Relaxed structures from a DFT study of a Ga vacancy near the interface of Al2O3 on GaN(0001)

They can include metastable forms and reference structures, such as a clean host or a free molecule. Learned potentials proposed many of the starting structures, and made any amorphous part.

A periodic cell (Al104Ga149H8N150O158, net moment 3 μB), relaxed in HSE06:
569
Lattice="11.037 11.47 0 -11.92 11.47 0 -0.3313 -0.3754 23.6772" pbc="T T T"
N -3.62 5.499 0.039
N 0.793 10.092 0.032
N -4.06 16.971 0.043
N 0.352 21.56 0.039
N 2.524 4.008 0.078
N -0.523 4.785 0.118
N -4.52 8.557 0.149
N -3.18 13.931 0.117
N 8.3 13.929 0.115
N 2.084 15.477 0.079
N -0.966 16.259 0.126
N 0.337 1.689 0.197
N 4.746 6.269 0.171
N 1.684 7.064 0.248
N 6.962 8.557 0.153
N -7.575 9.367 0.187
N 3.906 9.366 0.18
N -5.383 11.646 0.237
N 6.098 11.645 0.236
N -0.105 13.164 0.191
N 4.306 17.739 0.172
N -1.435 7.834 0.287
N -2.326 10.894 0.273
N 9.155 10.891 0.282
N 1.242 18.535 0.257
N -1.875 19.305 0.291
Ga -8.935 10.631 0.743
Ga 2.55 10.63 0.732
Ga -6.763 12.959 0.676
Ga 4.718 12.956 0.673
Ga -9.762 13.669 0.705
Ga 1.717 13.667 0.702
Ga -4.568 15.213 0.675
Ga 6.913 15.21 0.673
Ga -1.002 3.011 0.772
Ga 4.308 4.474 0.755
Ga 1.224 5.247 0.803
Ga -1.902 6 0.791
Ga -4.923 6.753 0.771
Ga 3.478 7.577 0.821
Ga 0.344 8.357 0.821
Ga -5.812 9.831 0.827
Ga 5.667 9.83 0.827
Ga -0.516 11.343 0.785
Ga -1.446 14.483 0.772
Ga 3.869 15.942 0.751
Ga 0.783 16.715 0.802
Ga -2.345 17.477 0.802
Ga -5.368 18.224 0.774
Ga 3.039 19.047 0.82
Ga -0.1 19.83 0.835
Ga -0.954 22.809 0.799
Ga -2.797 9.089 0.872
Ga 8.684 9.086 0.883
Ga -3.621 12.204 0.85
Ga 7.859 12.203 0.852
N 2.112 2.208 2.675
N -0.977 2.974 2.723
N 4.302 4.498 2.716
N 1.222 5.269 2.738
N -1.865 6.012 2.738
N -4.946 6.791 2.733
N 6.527 6.791 2.733
N -8.938 10.626 2.708
N 2.547 10.626 2.693
N -0.531 11.381 2.726
N -6.737 12.918 2.666
N 4.744 12.916 2.664
N 1.671 13.674 2.675
N -1.419 14.447 2.724
N -4.527 15.204 2.676
N 6.955 15.202 2.675
N 3.865 15.964 2.714
N 0.787 16.735 2.744
N -0.966 22.846 2.741
N 3.432 7.572 2.751
N 0.353 8.335 2.759
N -2.757 9.1 2.794
N 8.724 9.094 2.806
N -5.831 9.859 2.764
N 5.649 9.858 2.763
N -3.633 12.167 2.778
N 7.848 12.164 2.779
N -2.308 17.489 2.753
N 2.996 19.036 2.757
N -0.087 19.803 2.769
Ga -1.41 7.806 3.347
Ga -8.49 12.412 3.343
Ga 2.991 12.406 3.34
Ga -6.285 14.694 3.334
Ga 5.199 14.688 3.33
Ga 0.354 1.7 3.359
Ga 2.542 3.987 3.368
Ga -0.533 4.752 3.385
Ga -3.634 5.502 3.357
Ga 4.754 6.283 3.365
Ga 1.665 7.053 3.429
Ga -4.519 8.573 3.402
Ga 6.956 8.571 3.404
Ga -7.61 9.361 3.371
Ga 3.869 9.357 3.37
Ga 0.796 10.107 3.359
Ga -2.3 10.888 3.39
Ga 9.18 10.886 3.398
Ga -5.415 11.661 3.366
Ga 6.067 11.657 3.367
Ga -0.089 13.169 3.356
Ga -3.196 13.961 3.369
Ga 8.286 13.957 3.37
Ga 2.107 15.448 3.361
Ga -0.979 16.224 3.386
Ga -4.083 16.974 3.36
Ga 4.323 17.747 3.357
Ga 1.232 18.516 3.394
Ga -1.862 19.276 3.389
Ga 0.355 21.585 3.402
N 0.349 1.686 5.318
N 2.536 3.973 5.325
N -0.535 4.735 5.34
N -3.634 5.508 5.312
N 4.768 6.296 5.317
N 1.728 6.978 5.32
N -1.625 7.745 5.263
N -4.518 8.593 5.348
N 6.973 8.588 5.347
N -7.614 9.356 5.323
N 3.879 9.357 5.323
N 0.838 10.327 5.267
N -2.302 10.892 5.344
N 9.187 10.88 5.346
N -5.406 11.656 5.317
N 6.08 11.652 5.317
N -8.496 12.403 5.303
N 2.992 12.413 5.303
N -0.098 13.174 5.318
N -3.182 13.946 5.327
N 8.3 13.937 5.327
N -6.28 14.699 5.295
N 5.202 14.695 5.292
N 2.099 15.453 5.32
N -0.975 16.224 5.34
N -4.068 16.989 5.312
N 4.32 17.761 5.312
N 1.225 18.511 5.342
N -1.854 19.278 5.34
N 0.344 21.574 5.346
Ga 4.306 4.509 5.922
Ga -4.944 6.795 5.948
Ga 6.531 6.796 5.95
Ga -6.739 12.924 5.947
Ga 4.753 12.92 5.948
Ga -4.519 15.214 5.95
Ga 3.875 15.97 5.925
Ga -0.086 -0.087 5.992
Ga 2.104 2.2 5.974
Ga -0.965 2.954 5.979
Ga 1.218 5.285 5.988
Ga -1.86 5.98 5.98
Ga -8.045 7.566 5.951
Ga 3.404 7.573 5.953
Ga -2.748 9.126 5.992
Ga 8.749 9.091 5.973
Ga -5.852 9.875 5.958
Ga 5.642 9.867 5.958
Ga -8.935 10.629 5.974
Ga 2.589 10.626 5.989
Ga -0.564 11.408 6.013
Ga 7.85 12.149 5.961
Ga -3.642 12.163 5.961
Ga 1.664 13.67 5.973
Ga -1.416 14.444 5.978
Ga 6.964 15.2 5.95
Ga 0.785 16.731 5.987
Ga -2.309 17.497 5.965
Ga -0.095 19.79 5.987
N 2.096 2.195 7.937
N -0.958 2.95 7.942
N -4.065 3.737 7.9
N 4.312 4.512 7.87
N -1.874 6.009 7.92
N -4.936 6.814 7.894
N 6.547 6.814 7.896
N -8.051 7.573 7.901
N 3.438 7.575 7.907
N -2.721 9.098 7.929
N -5.85 9.884 7.905
N 5.634 9.881 7.907
N -8.946 10.628 7.923
N 2.544 10.633 7.928
N -11.993 11.373 7.949
N -3.627 12.141 7.915
N 7.854 12.139 7.914
N -6.746 12.922 7.895
N 4.737 12.922 7.895
N 1.656 13.67 7.936
N -1.402 14.426 7.939
N -4.507 15.212 7.9
N 3.873 15.981 7.869
N -2.31 17.492 7.916
N -0.092 19.782 7.94
N -3.152 20.561 7.924
N 1.217 5.249 7.965
N -0.522 11.385 7.955
N 0.777 16.73 7.959
N 0.347 8.312 8.184
Ga -2.739 2.451 8.538
Ga 2.573 3.971 8.54
Ga -6.71 6.299 8.488
Ga 4.777 6.298 8.486
Ga -4.511 8.618 8.516
Ga 6.981 8.616 8.514
Ga -7.617 9.364 8.538
Ga 3.869 9.36 8.546
Ga -3.185 13.927 8.538
Ga -6.287 14.707 8.501
Ga 5.194 14.705 8.503
Ga 2.131 15.45 8.542
Ga 0.35 1.667 8.63
Ga -0.568 4.743 8.586
Ga -3.642 5.521 8.559
Ga 1.711 7.023 8.568
Ga -1.456 7.773 8.584
Ga -10.687 10.083 8.612
Ga 0.805 10.129 8.615
Ga -2.288 10.885 8.59
Ga 9.196 10.879 8.576
Ga -5.411 11.675 8.553
Ga 6.073 11.671 8.553
Ga -8.497 12.4 8.582
Ga 2.988 12.41 8.585
Ga -0.093 13.153 8.632
Ga -1.014 16.222 8.578
Ga -4.074 16.999 8.556
Ga 1.237 18.526 8.574
Ga -1.852 19.259 8.583
N -6.694 6.32 10.411
N 4.788 6.319 10.412
N -4.491 8.669 10.446
N 6.993 8.669 10.446
N -6.287 14.727 10.428
N 5.19 14.727 10.428
N -2.737 2.458 10.475
N 2.602 3.973 10.505
N -3.665 5.533 10.52
N -1.418 7.751 10.544
N -7.625 9.376 10.478
N 3.856 9.377 10.485
N -2.26 10.889 10.532
N 9.22 10.887 10.524
N -5.432 11.72 10.5
N 6.048 11.72 10.501
N -8.52 12.396 10.538
N 2.959 12.4 10.54
N -3.178 13.929 10.474
N 2.16 15.448 10.504
N -4.102 17.004 10.518
N -1.847 19.224 10.538
N 0.346 1.636 10.628
N -0.602 4.744 10.559
N 1.708 7.021 10.568
N -10.674 10.018 10.578
N 0.807 10.029 10.585
N -0.095 13.111 10.628
N -1.043 16.217 10.552
N 1.259 18.5 10.558
Ga -4.087 3.718 11.05
Ga 1.226 5.212 11.008
Ga -4.529 15.192 11.048
Ga 0.783 16.688 11.004
Ga -1.004 2.928 11.145
Ga 4.378 4.557 11.07
Ga -4.965 6.872 11.069
Ga 6.516 6.872 11.068
Ga -7.986 7.588 11.082
Ga 3.498 7.586 11.086
Ga -2.708 9.113 11.096
Ga 8.777 9.11 11.089
Ga -5.849 9.925 11.059
Ga 5.636 9.924 11.061
Ga -1.447 14.404 11.143
Ga 3.937 16.028 11.071
Ga 2.125 2.214 11.204
Ga 0.343 8.233 11.241
Ga -8.939 10.615 11.208
Ga 2.546 10.617 11.214
Ga -3.641 12.149 11.168
Ga 7.842 12.144 11.166
Ga -6.772 12.994 11.163
Ga 4.71 12.994 11.165
Ga 1.684 13.688 11.206
Ga -1.946 6.017 11.277
Ga -11.986 11.27 11.294
Ga -0.509 11.276 11.302
Ga -2.384 17.493 11.271
Ga -0.1 19.707 11.251
H -3.602 12.113 12.708
H 7.88 12.109 12.706
O 1.093 5.028 12.839
O -4.886 7.394 12.831
O 6.595 7.392 12.831
O 0.651 16.504 12.835
O -7.588 7.511 12.882
O 3.895 7.511 12.886
O -2.397 8.965 12.922
O -6.146 9.999 12.875
O 5.339 9.996 12.877
O -7.12 13.406 12.936
O 4.361 13.408 12.935
O -4.606 14.844 12.871
O 6.873 14.844 12.873
O -7.16 16.245 12.921
O 4.319 16.246 12.92
O -2.836 20.435 12.919
O 1.838 2.459 13.045
O 1.396 13.935 13.046
O -1.086 3.005 13.082
O -2.444 6.137 13.136
O -0.24 10.712 13.095
O -8.919 10.839 13.095
O 2.563 10.84 13.1
O -1.529 14.479 13.079
O -2.881 17.609 13.134
O -0.682 22.181 13.092
O 0.228 7.854 13.157
O -0.211 19.326 13.162
Al -3.33 7.677 13.664
Al -6.321 14.774 13.743
Al 5.158 14.775 13.744
Al -3.769 19.148 13.662
Al 0.508 3.589 13.789
Al -6.177 8.387 13.803
Al 5.306 8.383 13.805
Al 0.064 15.065 13.789
Al -2.759 2.906 13.886
Al 4.034 6.077 13.914
Al 0.836 6.379 13.937
Al -7.311 10.894 13.938
Al 4.174 10.888 13.939
Al -3.202 14.377 13.886
Al 3.592 17.548 13.913
Al 0.395 17.851 13.94
Al -0.902 9.207 14.066
Al -1.344 20.679 14.066
Al -10.347 11.14 14.309
Al 1.134 11.14 14.314
Al -9.084 13.871 14.531
Al 2.391 13.873 14.535
O -3.266 12.804 14.748
O 8.21 12.804 14.749
O -0.29 5.239 14.83
O 2.432 6.203 14.754
O -4.507 8.624 14.85
O 6.974 8.623 14.849
O -0.731 16.707 14.827
O 1.991 17.673 14.754
Al -2.141 5.741 14.917
Al -2.583 17.212 14.915
O -7.221 9.423 14.972
O 4.263 9.42 14.975
O -6.391 11.943 15.009
O 5.085 11.944 15.01
O -7.799 15.051 15.004
O 3.677 15.053 15.003
O -6.39 6.868 15.054
O 5.09 6.865 15.056
O -1.837 7.628 15.104
O -2.277 19.098 15.103
O 0.417 0.785 15.175
O -2.509 4.025 15.18
O 0.709 9.624 15.235
O -2.031 10.251 15.212
O 9.447 10.252 15.212
O -8.88 12.219 15.223
O 2.593 12.223 15.229
O -0.024 12.254 15.178
O -5.263 14.448 15.22
O 6.212 14.449 15.223
O -2.949 15.495 15.18
O 0.267 21.098 15.235
O 1.352 3.146 15.357
Al -1.776 11.977 15.367
Al 9.703 11.978 15.366
O 0.905 14.618 15.358
Al -4.898 12.644 15.584
Al 6.578 12.644 15.585
O -3.952 5.947 15.665
O -4.391 17.416 15.665
Al -3.509 9.641 15.934
Al 7.969 9.641 15.934
Al -4.976 7.328 16.121
Al 6.506 7.327 16.122
Al -4.018 4.224 16.289
Al -4.458 15.694 16.289
Al 2.424 6.492 16.503
O -4.219 11.094 16.546
O 7.257 11.093 16.546
Al -7.421 12.312 16.499
Al 4.055 12.312 16.5
Al 1.982 17.963 16.504
Al 0.624 1.977 16.636
Al -0.158 5.073 16.632
Al 0.181 13.447 16.637
Al -0.6 16.539 16.63
Al -7.408 9.16 16.66
Al 4.073 9.158 16.663
Al -7.576 15.426 16.731
Al 3.902 15.427 16.731
O -1.152 1.455 16.832
O -8.892 8.219 16.84
O 2.589 8.218 16.84
O -1.594 12.923 16.834
O 0.748 6.507 16.89
Al 0.973 9.086 16.888
O 0.308 17.972 16.888
Al 0.531 20.563 16.888
O -1.748 5.828 16.96
Al -1.864 7.61 17.023
O -2.188 17.297 16.959
Al -2.304 19.08 17.022
O -3.51 8.281 17.08
O 7.971 8.28 17.079
O -5.77 12.904 17.198
O 5.707 12.903 17.2
O -6.153 8.055 17.349
O -8.103 13.834 17.294
O 3.374 13.835 17.294
O 3.229 5.214 17.41
O 5.329 8.055 17.35
O -0.715 8.9 17.438
O -5.999 15.984 17.372
O 5.478 15.986 17.372
O 2.788 16.685 17.41
O -1.155 20.37 17.438
O -0.004 3.563 17.508
O -7.503 10.754 17.459
O 3.976 10.753 17.46
O -0.448 15.031 17.51
O -2.973 3.823 17.771
O -3.413 15.293 17.772
Al -1.92 2.46 18.024
Al -2.361 13.932 18.024
Al -4.772 11.831 18.067
Al 6.707 11.83 18.067
O -10.423 12.866 18.122
O 1.057 12.867 18.123
O -9.932 9.853 18.473
O 1.547 9.852 18.471
Al -2.418 5.358 18.698
O -3.425 12.653 18.748
O 8.054 12.652 18.747
Al -2.859 16.829 18.698
O -1.785 7.218 19
Al -8.613 13.797 18.984
Al 2.862 13.797 18.984
O -2.226 18.686 18.999
Al -6.414 7.683 19.064
Al 5.068 7.682 19.066
Al -1.208 9.31 19.119
Al -1.648 20.781 19.118
O -5.574 10.796 19.245
O 5.906 10.796 19.247
Al 1.087 11.449 19.204
Al -10.392 11.45 19.206
Al -6.029 16.111 19.2
Al 5.448 16.112 19.2
O -0.636 11.025 19.314
O -1.077 22.495 19.315
Al 0.31 3.47 19.381
O 2.136 3.68 19.352
O -0.773 4.961 19.448
Al 2.928 5.323 19.375
O -6.834 6.016 19.417
O 4.647 6.015 19.416
O -7.74 8.817 19.423
O 3.741 8.816 19.422
O -2.799 10.122 19.368
O 8.681 10.122 19.366
Al -7.393 10.655 19.357
Al 4.088 10.655 19.357
Al -0.134 14.941 19.384
O 1.692 15.151 19.355
Al 2.484 16.794 19.375
O -0.922 2.203 19.5
O 1.67 6.645 19.458
O -1.364 13.673 19.501
O -1.214 16.431 19.45
O 1.227 18.116 19.459
Al 1.937 8.449 19.649
O -8.531 12.074 19.598
O 2.948 12.074 19.598
O -3.945 5.204 19.707
Al -2.063 11.977 19.68
Al 9.415 11.976 19.681
O -7.112 14.749 19.679
O 4.365 14.75 19.678
O -4.386 16.674 19.708
Al 1.493 19.92 19.652
Al -0.201 6.667 19.814
Al -0.644 18.137 19.816
O -4.992 8.102 19.942
O 6.49 8.104 19.943
Al -4.371 9.691 19.869
Al 7.11 9.692 19.872
O 0.108 8.502 20.08
O -0.335 19.972 20.081
O -10.341 11.189 21.137
O 1.137 11.189 21.133
O 0.536 3.628 21.307
O 3.047 5.137 21.302
O -7.508 10.623 21.322
O 3.973 10.624 21.319
O 0.093 15.099 21.311
O 2.604 16.608 21.303
O -2.608 12.105 21.411
O 8.872 12.103 21.413
O -5.19 13.573 21.355
O 6.289 13.573 21.353
O -9.446 8.653 21.47
O 2.035 8.654 21.466
O -8.518 13.756 21.548
O 2.96 13.758 21.546
O -6.116 16.25 21.536
O 5.36 16.25 21.534
O -2.518 3.86 21.586
O -0.704 6.318 21.553
O -4.243 9.759 21.636
O 7.24 9.759 21.64
Al -6.683 14.421 21.565
Al 4.796 14.42 21.562
O -2.959 15.331 21.59
O -1.144 17.789 21.557
Al -3.879 5.131 21.652
O -3.465 6.923 21.726
O -6.656 7.645 21.745
O 4.826 7.643 21.743
O -1.455 9.263 21.74
Al -8.76 11.927 21.678
Al 2.72 11.927 21.673
Al -4.32 16.603 21.655
O -3.903 18.393 21.729
O -1.893 20.734 21.745
Al 0.474 9.595 21.762
Al 0.032 21.066 21.768
Al 2.234 3.646 21.865
Al -0.872 4.519 21.914
Al -4.854 8.07 21.889
Al 6.628 8.07 21.893
Al -3.577 13.61 21.908
Al 7.902 13.609 21.907
Al 1.792 15.116 21.864
Al -1.314 15.992 21.919
Al 4.476 5.898 21.988
Al -7.821 9.007 22.009
Al 3.661 9.005 22.004
Al 4.033 17.369 21.987
Al -1.856 7.527 22.138
Al -2.719 10.479 22.132
Al 8.763 10.479 22.14
Al -2.295 18.998 22.144
H -0.457 12.776 22.85
H -0.016 1.294 22.855
H 1.352 6.713 22.908
H -5.679 11.24 22.896
H 5.803 11.238 22.895
H 0.907 18.187 22.916
N 2.651 11.987 23.648
N -8.829 11.985 23.653
N -6.664 14.341 23.656
N 4.816 14.339 23.655
